Relaxed structures from a DFT study of H2O2 adsorbed on bare Co(0001)

They can include metastable forms and reference structures, such as a clean host or a free molecule. Learned potentials proposed many of the starting structures, and made any amorphous part.

A slab (Co64H2O2, net moment 115.3 μB), relaxed in r2SCAN+rVV10 with the first 32 atoms held:
68
Lattice="9.8533 0 0 -4.9267 8.5332 0 0 0 23" pbc="T T F"
Co 0 1.422 5
Co 2.463 1.422 5
Co 4.927 1.422 5
Co 7.39 1.422 5
Co -1.232 3.555 5
Co 1.232 3.555 5
Co 3.695 3.555 5
Co 6.158 3.555 5
Co -2.463 5.689 5
Co 0 5.689 5
Co 2.463 5.689 5
Co 4.927 5.689 5
Co -3.695 7.822 5
Co -1.232 7.822 5
Co 1.232 7.822 5
Co 3.695 7.822 5
Co 1.232 0.711 7.001
Co 3.695 0.711 7.001
Co 6.158 0.711 7.001
Co 8.622 0.711 7.001
Co 0 2.844 7.001
Co 2.463 2.844 7.001
Co 4.927 2.844 7.001
Co 7.39 2.844 7.001
Co -1.232 4.978 7.001
Co 1.232 4.978 7.001
Co 3.695 4.978 7.001
Co 6.158 4.978 7.001
Co -2.463 7.111 7.001
Co 0 7.111 7.001
Co 2.463 7.111 7.001
Co 4.927 7.111 7.001
Co -0.056 1.436 9.083
Co 2.423 1.449 9.053
Co 4.887 1.447 9.055
Co 7.365 1.436 9.089
Co -1.273 3.583 9.054
Co 1.194 3.578 9.054
Co 3.655 3.579 9.069
Co 6.118 3.577 9.057
Co -2.504 5.712 9.063
Co -0.04 5.711 9.062
Co 2.425 5.71 9.054
Co 4.884 5.709 9.052
Co -3.73 7.843 9.05
Co -1.273 7.845 9.063
Co 1.186 7.843 9.053
Co 3.654 7.862 9.083
Co 1.213 0.73 10.969
Co 3.658 0.73 10.986
Co 6.107 0.728 10.974
Co -0.023 2.88 10.97
Co 2.427 2.863 10.993
Co 4.891 2.866 10.988
Co 7.352 2.877 10.979
Co -1.264 4.999 10.989
Co 1.198 4.996 10.989
Co 3.662 5.002 10.995
Co 6.124 4.999 10.988
Co -2.501 7.131 10.99
Co -0.035 7.129 10.988
Co 2.421 7.114 10.97
Co 4.903 7.116 10.967
Co 8.59 0.73 11.131
O 8.549 0.851 13.238
H 3.635 7.479 13.261
H -0.422 1.138 13.528
O 3.465 8.127 13.98

A slab (Co64H2O2, net moment 115.7 μB), relaxed in r2SCAN+rVV10 with the first 32 atoms held:
68
Lattice="9.8533 0 0 -4.9267 8.5332 0 0 0 23" pbc="T T F"
Co 0 1.422 5
Co 2.463 1.422 5
Co 4.927 1.422 5
Co 7.39 1.422 5
Co -1.232 3.555 5
Co 1.232 3.555 5
Co 3.695 3.555 5
Co 6.158 3.555 5
Co -2.463 5.689 5
Co 0 5.689 5
Co 2.463 5.689 5
Co 4.927 5.689 5
Co -3.695 7.822 5
Co -1.232 7.822 5
Co 1.232 7.822 5
Co 3.695 7.822 5
Co 1.232 0.711 7.001
Co 3.695 0.711 7.001
Co 6.158 0.711 7.001
Co 8.622 0.711 7.001
Co 0 2.844 7.001
Co 2.463 2.844 7.001
Co 4.927 2.844 7.001
Co 7.39 2.844 7.001
Co -1.232 4.978 7.001
Co 1.232 4.978 7.001
Co 3.695 4.978 7.001
Co 6.158 4.978 7.001
Co -2.463 7.111 7.001
Co 0 7.111 7.001
Co 2.463 7.111 7.001
Co 4.927 7.111 7.001
Co -0.024 1.437 9.047
Co 7.351 1.444 9.041
Co -1.27 3.572 9.033
Co 3.653 3.565 9.044
Co 6.123 3.588 9.049
Co -0.039 5.711 9.03
Co 2.425 5.711 9.033
Co 1.199 7.847 9.046
Co 3.673 7.83 9.048
Co 2.431 1.438 9.082
Co 4.886 1.436 9.06
Co 1.203 3.568 9.067
Co -2.504 5.706 9.1
Co 4.898 5.711 9.097
Co -3.724 7.843 9.126
Co -1.282 7.848 9.059
Co 3.624 4.976 10.947
Co 6.133 0.726 10.976
Co 8.579 0.722 10.957
Co -0.07 2.878 10.957
Co 4.933 2.878 10.958
Co 7.35 2.862 10.971
Co -1.213 4.975 10.958
Co 1.204 5.002 10.965
Co -0.025 7.124 10.955
Co 2.442 7.128 10.969
Co 3.718 0.692 11.057
Co 1.117 0.75 11.052
Co 2.442 2.913 11.05
Co 6.108 4.976 11.113
Co -2.442 7.08 11.074
Co 4.868 7.137 11.111
O 2.426 1.428 12.372
O -3.706 6.456 12.454
H 2.433 1.503 13.329
H 6.133 6.418 13.414

A slab (Co64H2O2, net moment 103.7 μB), relaxed in rev-vdW-DF2 with the first 32 atoms held:
68
Lattice="9.8918 0 0 -4.9459 8.5665 0 0 0 23.0897" pbc="T T F"
Co 0 1.428 5.019
Co 2.473 1.428 5.019
Co 4.946 1.428 5.019
Co 7.419 1.428 5.019
Co -1.237 3.569 5.019
Co 1.237 3.569 5.019
Co 3.709 3.569 5.019
Co 6.182 3.569 5.019
Co -2.473 5.711 5.019
Co 0 5.711 5.019
Co 2.473 5.711 5.019
Co 4.946 5.711 5.019
Co -3.709 7.853 5.019
Co -1.237 7.853 5.019
Co 1.237 7.853 5.019
Co 3.709 7.853 5.019
Co 1.237 0.714 7.028
Co 3.709 0.714 7.028
Co 6.182 0.714 7.028
Co 8.656 0.714 7.028
Co 0 2.855 7.028
Co 2.473 2.855 7.028
Co 4.946 2.855 7.028
Co 7.419 2.855 7.028
Co -1.237 4.997 7.028
Co 1.237 4.997 7.028
Co 3.709 4.997 7.028
Co 6.182 4.997 7.028
Co -2.473 7.139 7.028
Co 0 7.139 7.028
Co 2.473 7.139 7.028
Co 4.946 7.139 7.028
Co 0.012 1.423 9.069
Co 2.494 1.415 9.086
Co 4.943 1.414 9.082
Co 7.43 1.425 9.062
Co -1.227 3.563 9.07
Co 1.244 3.562 9.065
Co 3.719 3.566 9.062
Co 6.194 3.563 9.064
Co -2.462 5.705 9.066
Co 0.008 5.703 9.063
Co 2.483 5.706 9.07
Co 4.955 5.705 9.069
Co -3.701 7.847 9.066
Co 1.247 7.846 9.063
Co 3.718 7.846 9.07
Co -1.227 7.861 9.084
Co 1.227 0.712 11.008
Co 6.208 0.71 10.995
Co 8.66 0.711 11.015
Co 7.424 2.85 11.013
Co 0.007 2.853 11.016
Co 2.473 2.871 10.998
Co 4.96 2.866 10.996
Co -1.229 4.992 11.012
Co 1.243 4.993 11.015
Co 3.715 4.994 11.016
Co 6.188 4.991 11.013
Co -2.474 7.119 11
Co 0.019 7.12 10.998
Co 2.478 7.136 11.021
Co 4.948 7.133 11.013
Co 3.719 0.71 11.112
O 3.567 0.758 13.203
H 0.323 8.412 13.289
H 3.722 1.692 13.476
O 4.617 0.051 14.01

A slab (Co64H2O2, net moment 106.6 μB), relaxed in vdW-DF2 with the first 32 atoms held:
68
Lattice="10.2031 0 0 -5.1016 8.8362 0 0 0 23.8165" pbc="T T F"
Co 0 1.472 5.178
Co 2.55 1.472 5.178
Co 5.102 1.472 5.178
Co 7.652 1.472 5.178
Co -1.276 3.681 5.178
Co 1.276 3.681 5.178
Co 3.826 3.681 5.178
Co 6.377 3.681 5.178
Co -2.55 5.891 5.178
Co 0 5.891 5.178
Co 2.55 5.891 5.178
Co 5.102 5.891 5.178
Co -3.826 8.1 5.178
Co -1.276 8.1 5.178
Co 1.276 8.1 5.178
Co 3.826 8.1 5.178
Co 1.276 0.736 7.25
Co 3.826 0.736 7.25
Co 6.377 0.736 7.25
Co 8.928 0.736 7.25
Co 0 2.945 7.25
Co 2.55 2.945 7.25
Co 5.102 2.945 7.25
Co 7.652 2.945 7.25
Co -1.276 5.155 7.25
Co 1.276 5.155 7.25
Co 3.826 5.155 7.25
Co 6.377 5.155 7.25
Co -2.55 7.363 7.25
Co 0 7.363 7.25
Co 2.55 7.363 7.25
Co 5.102 7.363 7.25
Co 7.667 1.47 9.335
Co -1.265 3.673 9.334
Co 6.392 3.676 9.334
Co 2.565 5.885 9.34
Co 5.118 5.886 9.334
Co 3.842 8.097 9.335
Co 0.026 1.461 9.36
Co 2.575 1.457 9.417
Co 5.097 1.454 9.376
Co 1.295 3.664 9.35
Co 3.834 3.667 9.354
Co -2.536 5.899 9.358
Co 0.009 5.895 9.35
Co -3.795 8.105 9.391
Co -1.263 8.106 9.417
Co 1.281 8.091 9.354
Co 6.43 0.748 11.332
Co 8.922 0.719 11.34
Co 7.65 2.935 11.343
Co -0.037 2.964 11.326
Co 5.151 2.965 11.331
Co -1.266 5.096 11.324
Co 6.369 5.144 11.338
Co 1.292 5.154 11.327
Co 3.842 5.16 11.341
Co 2.574 7.355 11.343
Co 5.095 7.35 11.341
Co 1.163 0.713 11.442
Co 2.554 3.05 11.411
Co -2.62 7.264 11.438
Co 0.104 7.299 11.417
Co 3.936 0.785 11.554
O 2.425 1.587 12.791
O -1.239 7.903 12.794
H 2.36 1.687 13.753
H -1.191 7.779 13.754

A slab (Co64H2O2, net moment 108.4 μB), relaxed in RPBE with the first 32 atoms held:
68
Lattice="10.0524 0 0 -5.0262 8.7056 0 0 0 23.4646" pbc="T T F"
Co 0 1.451 5.101
Co 2.513 1.451 5.101
Co 5.027 1.451 5.101
Co 7.539 1.451 5.101
Co -1.257 3.627 5.101
Co 1.257 3.627 5.101
Co 3.77 3.627 5.101
Co 6.282 3.627 5.101
Co -2.513 5.804 5.101
Co 0 5.804 5.101
Co 2.513 5.804 5.101
Co 5.026 5.804 5.101
Co -3.77 7.98 5.101
Co -1.257 7.98 5.101
Co 1.257 7.98 5.101
Co 3.77 7.98 5.101
Co 1.257 0.725 7.142
Co 3.77 0.725 7.142
Co 6.282 0.725 7.142
Co 8.796 0.725 7.142
Co 0 2.901 7.142
Co 2.513 2.901 7.142
Co 5.027 2.901 7.142
Co 7.539 2.901 7.142
Co -1.257 5.079 7.142
Co 1.257 5.079 7.142
Co 3.77 5.079 7.142
Co 6.282 5.079 7.142
Co -2.513 7.255 7.142
Co 0 7.255 7.142
Co 2.513 7.255 7.142
Co 5.027 7.255 7.142
Co 2.526 1.443 9.245
Co 5.014 1.442 9.242
Co 0.002 1.451 9.222
Co 7.541 1.453 9.218
Co -1.256 3.627 9.226
Co 1.255 3.626 9.218
Co 3.77 3.629 9.217
Co 6.285 3.626 9.218
Co -2.511 5.803 9.219
Co -0.001 5.801 9.218
Co 2.514 5.804 9.225
Co 5.027 5.803 9.224
Co -3.77 7.979 9.221
Co -1.256 7.994 9.244
Co 1.259 7.979 9.219
Co 3.77 7.979 9.225
Co 1.242 0.727 11.186
Co 6.3 0.725 11.177
Co 8.794 0.726 11.192
Co 0.001 2.903 11.193
Co 2.507 2.92 11.177
Co 5.033 2.915 11.177
Co 7.537 2.9 11.192
Co -1.255 5.078 11.191
Co 1.257 5.078 11.193
Co 3.769 5.078 11.195
Co 6.282 5.076 11.191
Co -2.52 7.24 11.181
Co 0.012 7.242 11.179
Co 2.512 7.255 11.199
Co 5.023 7.253 11.191
Co 3.774 0.726 11.307
O 3.587 0.797 13.569
H 0.262 8.613 13.715
H 3.734 1.742 13.783
O 4.642 0.158 14.418

The free adsorbate (H2O2), relaxed in rev-vdW-DF2:
4
H2O2
O 0.439 -0.484 0.426
O -0.72 0.048 -0.295
H 1.105 -0.473 -0.287
H -0.824 0.908 0.156

The free adsorbate (H2O2), relaxed in vdW-DF2:
4
H2O2
O 0.462 -0.482 0.437
O -0.732 0.064 -0.311
H 1.111 -0.49 -0.289
H -0.841 0.908 0.163

The free adsorbate (H2O2), relaxed in RPBE:
4
H2O2
O 0.441 -0.489 0.428
O -0.726 0.048 -0.295
H 1.105 -0.468 -0.287
H -0.82 0.909 0.154

A slab (Co64H2O2, net moment 105 μB), relaxed in rev-vdW-DF2 with the first 32 atoms held:
68
Lattice="9.8918 0 0 -4.9459 8.5665 0 0 0 23.0897" pbc="T T F"
Co 0 1.428 5.019
Co 2.473 1.428 5.019
Co 4.946 1.428 5.019
Co 7.419 1.428 5.019
Co -1.237 3.569 5.019
Co 1.237 3.569 5.019
Co 3.709 3.569 5.019
Co 6.182 3.569 5.019
Co -2.473 5.711 5.019
Co 0 5.711 5.019
Co 2.473 5.711 5.019
Co 4.946 5.711 5.019
Co -3.709 7.853 5.019
Co -1.237 7.853 5.019
Co 1.237 7.853 5.019
Co 3.709 7.853 5.019
Co 1.237 0.714 7.028
Co 3.709 0.714 7.028
Co 6.182 0.714 7.028
Co 8.656 0.714 7.028
Co 0 2.855 7.028
Co 2.473 2.855 7.028
Co 4.946 2.855 7.028
Co 7.419 2.855 7.028
Co -1.237 4.997 7.028
Co 1.237 4.997 7.028
Co 3.709 4.997 7.028
Co 6.182 4.997 7.028
Co -2.473 7.139 7.028
Co 0 7.139 7.028
Co 2.473 7.139 7.028
Co 4.946 7.139 7.028
Co 0.019 1.417 9.09
Co 2.469 1.417 9.116
Co 4.942 1.422 9.068
Co 7.423 1.427 9.055
Co -1.233 3.566 9.055
Co 1.244 3.562 9.066
Co 3.707 3.559 9.06
Co 6.189 3.566 9.052
Co -2.47 5.717 9.068
Co 0.002 5.708 9.054
Co 2.477 5.709 9.056
Co 4.954 5.718 9.06
Co 3.719 7.85 9.066
Co -3.702 7.861 9.116
Co -1.243 7.856 9.09
Co 1.24 7.852 9.054
Co 6.196 0.703 10.999
Co 8.624 0.727 10.994
Co 7.43 2.849 11.003
Co -0.027 2.876 10.994
Co 4.984 2.872 10.985
Co -1.22 4.991 10.999
Co 1.238 5.003 10.999
Co 3.709 4.997 10.986
Co 6.187 4.956 10.985
Co 0.014 7.131 11
Co 2.469 7.134 10.999
Co 3.801 0.701 11.078
Co 2.48 2.926 11.053
Co -2.416 7.066 11.078
Co 4.888 7.097 11.053
Co 1.173 0.75 11.195
O 2.616 1.543 12.427
O -3.737 7.671 12.427
H 2.712 1.681 13.385
H -3.806 7.521 13.385

A slab (Co64H2O2, net moment 106.7 μB), relaxed in vdW-DF2 with the first 32 atoms held:
68
Lattice="10.2031 0 0 -5.1016 8.8362 0 0 0 23.8165" pbc="T T F"
Co 0 1.472 5.178
Co 2.55 1.472 5.178
Co 5.102 1.472 5.178
Co 7.652 1.472 5.178
Co -1.276 3.681 5.178
Co 1.276 3.681 5.178
Co 3.826 3.681 5.178
Co 6.377 3.681 5.178
Co -2.55 5.891 5.178
Co 0 5.891 5.178
Co 2.55 5.891 5.178
Co 5.102 5.891 5.178
Co -3.826 8.1 5.178
Co -1.276 8.1 5.178
Co 1.276 8.1 5.178
Co 3.826 8.1 5.178
Co 1.276 0.736 7.25
Co 3.826 0.736 7.25
Co 6.377 0.736 7.25
Co 8.928 0.736 7.25
Co 0 2.945 7.25
Co 2.55 2.945 7.25
Co 5.102 2.945 7.25
Co 7.652 2.945 7.25
Co -1.276 5.155 7.25
Co 1.276 5.155 7.25
Co 3.826 5.155 7.25
Co 6.377 5.155 7.25
Co -2.55 7.363 7.25
Co 0 7.363 7.25
Co 2.55 7.363 7.25
Co 5.102 7.363 7.25
Co 7.664 1.468 9.338
Co -1.266 3.674 9.338
Co 3.831 3.663 9.349
Co 6.392 3.673 9.334
Co 0.009 5.884 9.337
Co 2.562 5.884 9.34
Co 5.12 5.896 9.349
Co 1.286 8.095 9.337
Co 0.029 1.456 9.379
Co 2.553 1.455 9.417
Co 5.102 1.46 9.358
Co 1.292 3.668 9.355
Co -2.54 5.897 9.358
Co -3.81 8.107 9.417
Co -1.278 8.101 9.389
Co 3.846 8.092 9.356
Co 6.402 0.718 11.341
Co 8.893 0.75 11.335
Co 7.673 2.934 11.345
Co -0.029 2.969 11.335
Co 5.158 2.963 11.323
Co -1.247 5.142 11.341
Co 6.39 5.097 11.323
Co 1.282 5.161 11.342
Co 3.833 5.15 11.327
Co 0.027 7.348 11.343
Co 2.549 7.354 11.343
Co 3.96 0.708 11.441
Co 2.565 3.048 11.411
Co -2.459 7.261 11.441
Co 5.02 7.3 11.411
Co 1.182 0.79 11.555
O 2.707 1.586 12.788
O -3.846 7.908 12.788
H 2.79 1.693 13.749
H -3.896 7.783 13.749

A slab (Co64H2O2, net moment 109 μB), relaxed in RPBE with the first 32 atoms held:
68
Lattice="10.0524 0 0 -5.0262 8.7056 0 0 0 23.4646" pbc="T T F"
Co 0 1.451 5.101
Co 2.513 1.451 5.101
Co 5.027 1.451 5.101
Co 7.539 1.451 5.101
Co -1.257 3.627 5.101
Co 1.257 3.627 5.101
Co 3.77 3.627 5.101
Co 6.282 3.627 5.101
Co -2.513 5.804 5.101
Co 0 5.804 5.101
Co 2.513 5.804 5.101
Co 5.026 5.804 5.101
Co -3.77 7.98 5.101
Co -1.257 7.98 5.101
Co 1.257 7.98 5.101
Co 3.77 7.98 5.101
Co 1.257 0.725 7.142
Co 3.77 0.725 7.142
Co 6.282 0.725 7.142
Co 8.796 0.725 7.142
Co 0 2.901 7.142
Co 2.513 2.901 7.142
Co 5.027 2.901 7.142
Co 7.539 2.901 7.142
Co -1.257 5.079 7.142
Co 1.257 5.079 7.142
Co 3.77 5.079 7.142
Co 6.282 5.079 7.142
Co -2.513 7.255 7.142
Co 0 7.255 7.142
Co 2.513 7.255 7.142
Co 5.027 7.255 7.142
Co 0.017 1.441 9.244
Co 5.018 1.446 9.221
Co 7.54 1.452 9.205
Co -1.257 3.626 9.205
Co 1.261 3.622 9.218
Co 3.765 3.618 9.212
Co 6.286 3.625 9.202
Co -2.513 5.814 9.221
Co -0.002 5.803 9.205
Co 2.512 5.804 9.207
Co 5.032 5.813 9.212
Co -1.268 7.987 9.246
Co 1.256 7.982 9.205
Co 3.777 7.979 9.218
Co 2.506 1.441 9.274
Co -3.765 7.991 9.274
Co 6.292 0.716 11.174
Co 8.758 0.742 11.168
Co -0.033 2.926 11.168
Co 5.062 2.923 11.158
Co 7.547 2.897 11.179
Co 2.516 2.98 11.236
Co 6.283 5.037 11.158
Co -1.244 5.075 11.173
Co 1.253 5.088 11.174
Co 3.763 5.082 11.159
Co 0.009 7.249 11.174
Co 4.96 7.213 11.236
Co 2.503 7.253 11.174
Co 3.861 0.717 11.262
Co -2.46 7.179 11.262
Co 1.185 0.767 11.384
O 2.659 1.577 12.636
O -3.806 7.791 12.636
H 2.76 1.718 13.589
H -3.876 7.634 13.59
